Relaxed crystal structures

Na3VO3Se (R3c), relaxed in r2SCAN:
{"group": "R3c", "cell": {"a": 8.663, "c": 12.245}, "sites": [["Na", "18b", 0.0025, 0.3189, 0], ["V", "6a", 0, 0, 0.2865], ["O", "18b", 0.1469, 0.4809, 0.4944], ["Se", "6a", 0, 0, 0.0934]]}

Li7VO4F4 (F-43m), relaxed in r2SCAN:
{"group": "F-43m", "cell": {"a": 8.677}, "sites": [["V", "4a", 0, 0, 0], ["Li", "4b", 0.5, 0.5, 0.5], ["Li", "24g", -0.0031, 0.25, 0.25], ["O", "16e", 0.114, 0.114, 0.114], ["F", "16e", 0.6252, 0.6252, 0.6252]]}

Li4VO4F (P21), relaxed in r2SCAN:
{"group": "P2_1", "cell": {"a": 5.4, "b": 4.905, "c": 8.273, "beta": 108.92}, "sites": [["V", "2a", 0.7295, 0, 0.7986], ["Li", "2a", 0.9319, 0.9924, 0.2005], ["Li", "2a", 0.1298, 1.0008, 0.5974], ["Li", "2a", 0.3302, 0.9907, -0.0024], ["Li", "2a", 0.5409, 0.9916, 0.4028], ["O", "2a", 0.7274, 0.3485, 0.7972], ["O", "2a", 0.0306, 0.8921, 0.797], ["O", "2a", 0.4878, 0.8901, 0.6191], ["O", "2a", 0.6706, 0.8913, 0.9798], ["F", "2a", 0.129, 0.3858, 0.6]]}

Na4VO4F (P21), relaxed in r2SCAN:
{"group": "P2_1", "cell": {"a": 6.145, "b": 5.39, "c": 9.504, "beta": 109.28}, "sites": [["V", "2a", 0.7225, 0, 0.7986], ["Na", "2a", 0.9391, 0.9818, 0.1859], ["Na", "2a", 0.1302, 0.9826, 0.6099], ["Na", "2a", 0.3259, 0.9814, 0.9978], ["Na", "2a", 0.5375, 0.9804, 0.4071], ["O", "2a", 0.7187, 0.3161, 0.7971], ["O", "2a", 0.9918, 0.9042, 0.803], ["O", "2a", 0.5125, 0.8996, 0.6392], ["O", "2a", 0.6657, 0.9026, 0.9556], ["F", "2a", 0.1235, 0.398, 0.6065]]}

Li4VO4Cl (P21), relaxed in r2SCAN:
{"group": "P2_1", "cell": {"a": 5.626, "b": 5.042, "c": 8.895, "beta": 110.1}, "sites": [["V", "2a", 0.7359, 0, 0.8022], ["Li", "2a", 0.933, 0.9989, 0.1523], ["Li", "2a", 0.1669, 0.9036, 0.642], ["Li", "2a", 0.3438, 0.9935, 1.0092], ["Li", "2a", 0.4613, 1.0023, 0.4039], ["O", "2a", 0.7399, 0.3393, 0.8062], ["O", "2a", 0.0338, 0.8858, 0.8241], ["O", "2a", 0.5171, 0.889, 0.6269], ["O", "2a", 0.6543, 0.8901, 0.9614], ["Cl", "2a", 0.1455, 0.3965, 0.62]]}

Li4VO4F (I-4), relaxed in r2SCAN:
{"group": "I-4", "cell": {"a": 6.858, "c": 4.418}, "sites": [["V", "2a", 0, 0, 0], ["Li", "8g", 0.199, 0.4027, -0.0041], ["O", "8g", 0.0907, 0.1831, 0.2231], ["F", "2d", 0, 0.5, 0.75]]}

NaLi2VO4 (Pmn21), relaxed in r2SCAN:
{"group": "Pmn2_1", "cell": {"a": 6.964, "b": 5.279, "c": 5.031}, "sites": [["Li", "4b", 0.2482, 0.3245, 0.99], ["Na", "2a", 0.5, 0.7967, 0.9746], ["V", "2a", 0, 0.8119, 0], ["O", "4b", 0.201, 0.6713, 0.8723], ["O", "2a", 0, 0.1326, 0.9354], ["O", "2a", 0.5, 0.2259, 0.838]]}

Li4VO4F (Cc), relaxed in r2SCAN:
{"group": "Cc", "cell": {"a": 10.256, "b": 5.411, "c": 7.964, "beta": 110.3}, "sites": [["V", "4a", 0, 0.8302, 0], ["Li", "4a", 0.2038, 0.8411, 0.3936], ["Li", "4a", 0.4063, 0.832, 0.8002], ["Li", "4a", 0.6068, 0.8299, 0.1995], ["Li", "4a", 0.8048, 0.8304, 0.5959], ["O", "4a", 0.8586, 0.8295, 0.0677], ["O", "4a", 0.0458, 0.1304, 0.9803], ["O", "4a", 0.1339, 0.6782, 0.1578], ["O", "4a", 0.9545, 0.6817, 0.7979], ["F", "4a", 0.2527, 0.8287, 0.8742]]}

Li4VO4F (P-1), relaxed in r2SCAN:
{"group": "P-1", "cell": {"a": 5.434, "b": 5.009, "c": 8.239, "alpha": 90.15, "beta": 108.77, "gamma": 89.8}, "sites": [["V", "2i", 0.7272, 0.8188, 0.7982], ["Li", "2i", 0.9435, 0.6892, 0.2048], ["Li", "2i", 0.1347, 0.8196, 0.603], ["Li", "2i", 0.3261, 0.6919, 0.9997], ["Li", "2i", 0.5434, 0.6875, 0.3991], ["O", "2i", 0.727, 0.1613, 0.7966], ["O", "2i", 0.0227, 0.7063, 0.7932], ["O", "2i", 0.4844, 0.707, 0.6217], ["O", "2i", 0.6723, 0.7115, 0.9803], ["F", "2i", 0.1352, 0.2009, 0.6042]]}
